Relaxed structures: amorphous Al52Ba25P23 oxide

A learned potential made each cell by melting and quenching, and DFT then relaxed it at 0 K.

A cell of the glass, with its volume free (Al21Ba10O64P9), relaxed in r2SCAN+rVV10:
104
Lattice="11.4272 0 0 0 11.4272 0 0 0 11.4272" pbc="T T T"
Al 1.946 4.189 0.072
Al 3.432 10.304 0.438
O 5.534 6.026 0.452
O 8.387 8.234 0.589
P 8.942 9.637 0.641
O 8.388 2.941 0.689
O 5.038 9.94 1.004
O 7.796 10.646 1.063
O 5.538 1.269 1.164
O 1.16 1.569 1.566
O 10.595 3.789 1.64
Ba 10.332 6.67 1.615
O 10.131 9.647 1.635
Al 6.149 11.132 1.639
O 2.304 10.311 1.763
P 9.102 3.413 1.922
O 1.736 4.317 1.872
P 5.332 6.318 1.959
O 3.798 6.488 2.148
O 6.024 7.582 2.316
Al 0.582 3.037 2.426
O 8.483 4.735 2.479
Al 1.714 0.243 2.733
O 5.756 5.069 2.755
Al 2.468 5.617 2.852
O 9.114 2.38 3.035
O 1.283 6.754 3.277
Al 10.346 10.076 3.364
O 6.279 10.973 3.394
O 0.127 0.024 3.497
Ba 4.933 2.354 3.548
Ba 4.091 9.097 3.501
O 9.186 11.41 3.607
Al 7.252 5.04 3.75
O 2.939 0.898 3.761
Al 10.293 1.338 3.955
O 8.782 9.048 4
O 0.136 2.639 4.051
Al 7.808 10.532 4.088
O 0.065 8.962 4.232
O 3.226 4.899 4.281
O 7.492 6.47 4.629
O 10.241 6.476 4.575
O 6.977 3.645 4.751
Al 0.465 6.91 4.8
Al 8.834 7.509 4.893
O 2.271 9.807 5.245
P 0.856 9.393 5.543
O 9.737 1.432 5.732
P 2.718 4.872 5.745
O 5.531 9.398 5.653
O 1.28 5.488 5.751
O 7.61 11.424 5.765
Ba 2.053 1.02 6.201
O 0.825 7.983 6.232
O 2.751 3.489 6.271
Ba 10.476 4.081 6.315
O 0.101 10.447 6.315
Al 5.973 10.938 6.311
Al 7.035 3.748 6.468
P 8.596 0.972 6.635
O 3.568 5.861 6.621
O 8.822 7.941 6.592
O 4.914 0.783 6.758
O 7.766 2.191 7.052
O 8.127 4.976 7.127
Al 5.365 8.661 7.225
O 5.634 4.084 7.371
Al 7.932 6.696 7.376
O 6.155 7.098 7.353
Al 5.044 5.657 7.63
O 8.995 0.19 7.842
O 5.97 10.186 8.039
O 0.606 2.943 8.14
O 3.822 8.475 8.089
Ba 10.302 9.356 8.332
Al 4.892 0.228 8.447
O 10.497 5.708 8.5
O 3.27 10.895 8.515
Ba 1.604 6.4 8.709
O 1.513 9.102 8.825
P 2.956 9.451 8.957
O 8.44 6.979 9.121
O 4.934 5.962 9.319
P 0.002 2.788 9.524
O 9.914 2.769 9.488
P 9.83 6.386 9.702
O 5.522 1.089 9.77
Ba 7.486 4.185 9.821
O 0.528 1.457 10.187
O 10.784 7.466 10.208
Ba 8.227 0.955 10.368
O 3.444 9.217 10.416
O 0.549 3.937 10.464
Al 4.5 5.093 10.739
Ba 6.164 8.234 10.668
O 9.381 10.157 10.705
O 5.258 3.549 10.888
O 2.821 5.533 10.945
O 9.406 5.502 10.857
O 3.256 0.427 11.131
Al 4.638 1.886 11.14
O 2.911 2.773 11.287
Al 1.833 1.391 11.359

A cell of the glass, with its volume free (Al19Ba9O60P9), relaxed in r2SCAN+rVV10:
97
Lattice="11.2306 0 0 0 11.2306 0 0 0 11.2306" pbc="T T T"
O 10.32 2.39 0.109
O 9.667 9.647 0.318
Al 7.284 4.597 0.438
Al 4.531 5.86 0.41
P 8.312 8.957 0.508
O 0.999 10.014 0.569
O 3.819 9.136 1
O 7.287 9.925 1.004
O 3.331 0.552 1.204
P 2.56 1.907 1.152
O 5.802 5 1.187
O 7.9 1.595 1.32
O 8.729 4.403 1.331
Al 2.479 10.256 1.342
Al 9.291 2.729 1.441
O 3.478 3.007 1.571
O 8.501 7.864 1.637
O 3.679 6.462 1.79
O 1.329 1.736 2.082
Ba 5.816 0.141 2.443
Al 4.175 7.985 2.411
Ba 10.45 5.872 2.558
Ba 10.619 10.617 2.626
O 5.784 8.341 2.921
O 10 2.609 3.02
Al 7.441 7.986 3.094
O 2.101 10.275 3.068
Ba 4.334 4.481 3.569
O 0.619 8.369 3.626
Al 1.201 2.217 3.761
O 7.868 6.429 3.841
O 1.16 4.017 3.894
O 3.191 8.238 3.86
O 8.306 9.292 3.941
P 1.892 9.073 4.08
O 2.851 2.031 4.341
O 7.039 4.046 4.314
O 8.591 0.46 4.47
Al 9.78 1.862 4.544
O 0.154 1.141 4.641
O 4.792 0.6 4.934
P 7.351 5.394 4.898
O 11.083 5.73 5.121
P 1.027 4.798 5.236
P 8.369 10.268 5.163
O 2.365 5.589 5.418
P 3.742 1.57 5.511
O 6.061 5.984 5.519
O 1.894 9.611 5.486
O 7.057 10.299 5.895
O 9.429 2.678 5.984
O 4.456 2.821 6.05
O 8.429 5.374 5.994
O 9.592 9.946 5.993
Ba 6.892 1.787 6.397
O 0.98 3.808 6.397
O 2.96 0.912 6.649
Ba 4.416 9.636 6.657
Al 9.202 4.077 6.97
Al 2.61 6.412 6.963
Ba 0.439 0.223 7.118
O 4.17 7.039 7.112
Ba 9.97 7.49 7.221
Al 5.657 6.181 7.266
O 1.409 7.514 7.464
O 10.357 4.973 7.899
O 7.992 3.448 8.018
O 6.8 7.247 8.043
Al 0.6 4.143 8.205
O 5.528 4.694 8.216
O 5.356 0.487 8.326
O 2.304 5.131 8.31
O 0.809 2.504 8.667
Ba 3.68 2.6 8.753
Al 1.639 8.262 9.018
Al 6.973 4.268 9.088
O 0.033 8.837 9.266
O 3.058 9.236 9.314
O 7.533 0.332 9.605
P 6.01 11.221 9.605
O 11.115 0.292 9.703
Al 6.772 7.199 9.762
O 5.665 9.747 9.829
P 2.154 5.459 9.895
O 0.868 4.726 10.142
Al 0.301 1.885 10.247
O 7.395 5.611 10.191
O 2.081 6.947 10.165
O 7.98 8.265 10.43
O 6.934 3.205 10.52
Al 4.275 8.822 10.487
Al 11.07 10.023 10.503
O 3.422 4.92 10.561
O 5.144 7.25 10.602
O 5.584 0.843 10.844
Al 7.307 1.559 10.942
O 1.998 2.022 10.957

A cell of the glass, with its volume free (Al21Ba10O64P9), relaxed in r2SCAN+rVV10:
104
Lattice="11.3312 0 0 0 11.3312 0 0 0 11.3312" pbc="T T T"
O 4.975 8.726 0.033
Ba 4.266 0.152 0.057
O 11.247 0.958 0.302
O 10.211 7.504 0.342
Ba 0.459 9.671 0.257
P 10.502 5.999 0.443
Ba 9.317 2.734 0.535
Al 7.78 11.031 0.544
O 0.66 5.72 0.611
O 3.091 4.22 0.748
P 1.215 1.623 0.776
O 7.444 7.67 0.848
O 9.212 10.097 0.891
P 4.303 3.302 1.045
O 4.374 6.602 1.225
Al 8.921 8.441 1.209
O 0.831 3.02 1.301
P 4.279 8.14 1.267
O 2.869 8.671 1.278
O 6.438 10.711 1.581
Al 1.553 4.611 1.748
O 9.707 5.446 1.661
O 1.825 0.757 1.916
O 5.302 4.186 1.883
O 3.993 2.142 2.007
O 8.402 1.504 2.574
O 5.019 8.486 2.592
Al 4.428 5.522 2.67
O 0.433 7.831 2.697
O 9.315 8.364 2.935
Al 5.638 10.178 3.001
O 4.074 10.92 2.959
O 2.745 5.243 3.082
O 0.464 4.709 3.222
Al 3.033 0.94 3.346
Al 10.148 5.108 3.366
P 10.609 7.928 3.637
P 9.328 1.112 3.694
O 10.718 1.77 3.712
O 9.509 10.936 3.742
Ba 2.532 8.895 3.872
Ba 6.285 2.696 4.027
O 8.922 4.174 4.081
O 5.272 5.671 4.19
O 10.157 6.624 4.332
Ba 7.236 7.427 4.341
O 1.782 0.078 4.448
Al 1.743 4.579 4.5
O 6.429 9.859 4.496
O 1.713 2.818 4.646
O 3.982 1.644 4.778
O 11.015 8.881 4.799
O 8.655 1.562 5.038
Al 0.608 1.477 5.052
Al 10.023 10.313 5.286
Al 9.027 3.233 5.532
O 3.173 4.519 5.693
Al 4.384 5.808 5.749
O 3.883 7.526 5.777
O 0.616 5.233 5.871
O 11.161 0.073 6.026
O 8.675 9.542 6.009
Al 2.992 2.709 6.086
Al 4.603 0.768 6.238
Al 7.055 10.288 6.166
Al 1.826 11.018 6.238
O 6.289 0.53 6.263
O 10.664 3.097 6.259
O 3.672 10.517 6.325
O 7.589 3.651 6.383
O 1.813 1.391 6.655
O 7.778 6.632 6.823
Al 4.295 8.874 6.826
P 0.115 4.284 6.974
O 6.057 8.945 7.031
O 4.281 2.186 7.244
O 5.368 5.438 7.155
Al 7.086 5.069 7.251
Ba 10.546 7.664 7.275
O 1.4 9.601 7.265
O 10.328 5.069 7.742
O 1.187 3.755 7.862
Al 7.007 7.74 7.937
O 7.753 10.849 8.094
O 3.44 8.572 8.353
Ba 6.946 1.96 8.644
O 8.474 8.497 8.632
P 2.032 9.154 8.66
Ba 0.245 1.264 8.842
O 7.59 4.714 8.892
Al 9.303 4.444 9.103
P 8.448 9.978 9.117
O 1.097 8.103 9.219
O 9.574 2.772 9.28
O 6.186 7.293 9.405
O 9.84 10.391 9.475
Ba 4.436 5.322 9.617
O 2.152 10.378 9.56
O 7.399 9.825 10.344
O 9.948 5.306 10.532
Al 6.588 8.232 10.805
O 2.176 1.677 10.932
O 7.591 1.146 10.99
O 4.94 2.893 11.069

A cell of the glass, with its volume free (Al21Ba10O64P9), relaxed in r2SCAN+rVV10:
104
Lattice="11.3996 0 0 0 11.3996 0 0 0 11.3996" pbc="T T T"
O 9.433 9.788 0.141
O 8.016 7.203 0.174
O 8.573 0.709 0.411
Ba 0.742 8.586 0.424
O 6.978 10.181 0.437
O 11.389 0.945 0.722
Ba 5.275 4.039 0.676
O 3.529 7.985 0.703
O 11.282 3.743 0.808
Al 10.169 2.34 0.858
P 8.375 10.675 0.865
P 1.411 0.531 1.057
O 2.285 1.811 1.298
O 1.732 5.78 1.292
Ba 4.395 10.469 1.349
Al 2.998 6.846 1.94
O 6.032 0.944 2.042
Al 0.5 4.772 2.073
Ba 8.257 5.484 2.082
O 8.535 10.518 2.349
O 1.523 11.075 2.36
O 9.643 2.314 2.5
O 4.407 6.133 2.656
O 10.839 8.814 2.681
Al 2.455 2.657 2.865
O 3.916 3.51 2.912
O 10.681 5.66 2.974
O 2.201 7.998 2.991
O 6.679 3.165 3.082
P 6.507 1.673 3.252
O 1.187 3.762 3.411
O 7.042 7.423 3.547
Al 9.692 9.856 3.474
Al 0.721 8.331 3.777
Al 4.16 4.926 3.921
Al 9.429 1.574 4.031
O 7.681 1.105 4.065
O 2.355 1.454 4.103
Al 1.993 11.101 4.137
O 3.813 10.707 4.26
O 5.322 1.41 4.395
O 10.2 11.334 4.385
O 8.831 8.838 4.622
Al 10.49 5.922 4.678
O 0.969 9.789 4.689
P 7.893 7.607 4.788
O 2.731 5.486 4.869
O 8.794 6.304 4.911
Ba 4.656 7.797 4.947
Al 1.455 4.353 5.132
O 0.105 7.297 5.093
P 4.786 0.139 5.187
O 5.35 5.067 5.181
O 9.499 2.679 5.383
O 5.839 10.622 5.692
O 11.189 4.687 5.762
Al 11.267 10.848 5.846
Al 2.425 1.636 5.864
Ba 7.048 3.414 5.94
O 1.465 0.227 6.046
O 7.103 7.825 6.053
O 3.97 0.826 6.297
O 2.157 3.242 6.31
Al 11.35 7.984 6.714
O 10.589 9.495 6.734
Al 10.155 3.522 6.759
O 10.445 0.611 6.943
Ba 8.112 10.202 7.154
Ba 4.148 4.739 7.432
O 3.801 7.379 7.465
O 1.478 8.223 7.521
O 10.494 6.727 7.602
O 5.633 2.57 7.946
O 8.809 3.871 7.884
O 11.151 2.714 8.005
P 2.494 7.312 8.237
P 10.831 1.195 8.304
O 1.991 5.9 8.475
Ba 2.808 10.725 8.65
O 8.323 6.503 8.816
O 0.68 0.677 8.971
P 9.839 6.568 8.957
O 9.579 0.983 9.131
O 7.244 0.034 9.334
P 5.222 2.207 9.373
O 4.53 0.871 9.54
O 7.488 8.79 9.498
O 2.695 8.016 9.615
Al 8.786 4.153 9.662
O 10.284 5.281 9.683
O 10.227 7.795 9.849
O 4.212 3.314 9.86
Ba 1.265 3.78 10.047
Al 6.479 10.098 10.071
Al 8.115 1.356 10.154
Al 7.082 6.499 10.212
O 5.345 6.621 10.203
O 4.843 9.556 10.241
O 6.495 2.292 10.296
Al 4.261 7.925 10.529
O 7.437 4.82 10.582
Al 8.746 8.451 10.643
O 9.189 2.815 10.767
O 2.038 11.043 11.389

A cell of the glass, with its volume free (Al19Ba10O61P9), relaxed in r2SCAN+rVV10:
99
Lattice="11.4002 0 0 0 11.4002 0 0 0 11.4002" pbc="T T T"
Al 9.951 2.088 0.181
O 0.258 1.723 0.364
O 8.166 9.559 0.437
O 8.775 6.91 0.73
O 1.22 4.845 0.895
Al 7.651 5.538 0.992
P 6.917 10.238 0.994
Al 2.715 4.04 1.201
O 4.025 5.315 1.152
Al 10.469 6.836 1.306
O 5.779 9.283 1.275
O 11.016 8.452 1.62
O 9.118 1.905 1.717
O 8.746 4.534 1.791
O 5.706 3.689 1.995
O 6.225 6.179 1.96
O 2.733 9.395 1.992
Ba 5.122 1.323 2.124
P 5.177 5.057 2.204
O 7.262 11.027 2.264
O 2.784 0.443 2.747
O 2.732 3.455 2.8
O 10.664 5.996 2.925
P 2.308 10.415 3.032
O 0.729 10.558 3.139
P 8.853 1.973 3.216
Al 10.928 9.204 3.195
Al 9.374 4.763 3.345
Ba 4.527 8.145 3.539
O 4.588 5.315 3.613
O 9.263 9.432 3.572
O 7.439 2.244 3.651
O 9.862 3.055 3.808
Al 8.096 10.671 3.828
O 9.303 0.641 3.858
O 2.072 6.251 3.87
Ba 0.923 1.89 3.995
Al 2.894 4.738 3.992
Al 0.416 6.583 4.176
O 2.858 9.992 4.425
O 0.144 8.247 4.52
O 8.382 5.223 4.651
O 6.785 10.076 4.813
Ba 8.181 7.606 5.057
O 2.226 3.849 5.328
O 11.079 5.787 5.646
O 5.593 7.442 5.966
Ba 8.191 3.379 6.274
O 3.892 5.667 6.522
Ba 1.367 9.516 6.525
O 8.549 0.634 6.629
O 1.138 1.11 6.666
Al 2.562 4.563 6.844
P 4.55 6.978 6.98
P 11.295 6.067 7.133
O 9.125 9.6 7.097
Ba 5.758 10.079 7.073
O 3.575 8.118 7.207
O 11.039 7.574 7.421
O 1.323 5.667 7.486
O 8.112 7.239 7.631
P 8.963 11.035 7.653
Al 2.381 1.682 7.801
O 3.114 3.24 7.837
Al 11.299 1.358 7.924
O 10.351 2.769 7.857
O 10.277 5.352 8.022
Al 9.477 8.16 8.125
O 3.446 0.339 8.231
O 5.266 6.596 8.328
O 10.376 11.308 8.258
O 7.399 4.682 8.538
Al 7.042 6.411 8.706
O 7.852 10.95 8.756
O 1.174 1.684 9.142
Al 10.552 3.962 9.095
O 1.831 9.991 9.149
P 3.083 10.793 9.476
O 4.337 9.975 9.659
O 6.932 2.19 9.769
Ba 4.66 4.017 9.773
O 9.62 8.523 9.789
O 0.626 4.37 9.927
Al 7.739 3.721 9.986
O 6.941 7.429 10.147
Al 7.647 0.656 10.179
O 9.467 3.485 10.429
O 2.335 6.11 10.416
O 2.759 0.27 10.719
O 9.271 0.735 10.741
Al 1.724 1.757 10.843
P 1.044 5.496 10.902
Ba 4.346 7.802 10.942
Al 8.349 8.09 10.894
O 6.873 4.756 11.068
O 11.27 6.454 11.138
Ba 11.185 10.236 11.073
O 2.981 2.87 11.351
O 6.505 11.33 11.361

A cell of the glass, with its volume free (Al21Ba10O64P9), relaxed in r2SCAN+rVV10:
104
Lattice="11.3573 0 0 0 11.3573 0 0 0 11.3573" pbc="T T T"
O 10.002 1.217 0.135
P 1.908 10.876 0.182
Ba 5.089 0.449 0.346
O 1.369 9.462 0.47
Ba 5.199 5.583 0.688
O 10.445 7.461 0.741
O 4.387 8.088 0.687
O 10.055 10.123 0.836
Al 7.441 2.362 1.302
O 2.2 0.363 1.383
Al 11.31 6.022 1.381
Al 0.01 8.835 1.445
Al 9.483 0.307 1.521
O 1.466 5.103 1.601
O 7.795 0.692 1.669
O 8.89 3.288 1.664
O 5.859 2.717 1.866
O 5.752 9.824 2.042
O 7.659 5.417 2.093
P 4.83 8.595 2.057
Ba 8.205 7.9 2.26
O 3.462 4.011 2.351
O 0.834 7.477 2.389
P 8.803 4.539 2.562
O 10.127 5.311 2.568
O 5.625 7.46 2.765
P 2.322 4.941 2.852
O 3.559 8.938 2.885
O 0.178 9.77 3.041
O 9.979 0.303 3.245
Al 4.742 3.098 3.158
O 3.014 6.266 3.29
Al 2.214 7.91 3.377
Ba 1.337 1.727 3.588
O 3.974 1.759 3.914
O 8.542 3.971 3.978
O 1.566 4.375 4.026
P 10.612 10.438 4.045
Ba 7.231 11.145 3.974
O 5.531 4.181 4.231
O 9.419 9.485 4.392
Al 7.04 3.707 4.894
O 2.152 8.264 5.086
Ba 4.936 6.72 5.25
O 11.295 10.973 5.251
O 5.31 11.07 5.348
Al 4.099 0.918 5.406
O 7.209 2.075 5.528
O 8.622 7.024 5.461
O 2.656 11.329 5.694
O 0.875 2.052 5.997
O 7.17 5.05 6.013
O 7.101 9.044 6.012
Al 8.913 8.791 6.098
Ba 0.611 6.1 6.154
Al 2.625 9.568 6.169
P 8.395 5.871 6.447
O 9.616 5.016 6.614
Al 5.745 9.965 6.615
Ba 9.886 2.368 6.712
Al 1.345 0.582 6.848
O 4.684 1.882 6.828
O 4.206 9.167 6.937
O 10.419 8.253 6.981
O 9.255 10.424 7.031
Al 6.436 1.578 7.051
O 1.353 10 7.343
O 2.782 6.454 7.505
O 6.596 11.236 7.637
O 5.037 5.481 7.683
Al 10.939 9.865 7.697
O 7.892 6.427 7.821
O 3.065 4.002 7.983
O 11.305 0.639 8.134
O 7.344 2.484 8.236
O 2.42 1.266 8.302
Al 3.743 2.4 8.257
P 3.568 5.413 8.297
Al 8.118 10.653 8.332
Al 6.394 5.985 8.677
O 0.093 5.041 8.766
O 7.837 9.058 9.026
Al 1.017 1.379 9.329
O 5.874 7.547 9.301
O 10.695 9.571 9.429
Ba 3.313 8.486 9.508
O 8.893 0.279 9.552
O 4.85 2.425 9.602
Al 6.448 3.116 9.593
O 9.828 3.292 9.557
Ba 9.845 7.169 9.599
O 3.635 5.75 9.772
P 11.152 4.101 9.907
O 6.607 4.817 9.907
P 6.726 8.64 10.035
O 0.853 2.974 10.051
Al 8.963 1.913 10.236
O 5.832 9.821 10.266
Al 10.345 10.882 10.517
O 0.767 0.191 10.649
O 3.082 10.778 10.594
O 7.387 2.353 10.904
O 10.926 4.919 11.19
O 7.414 7.945 11.193
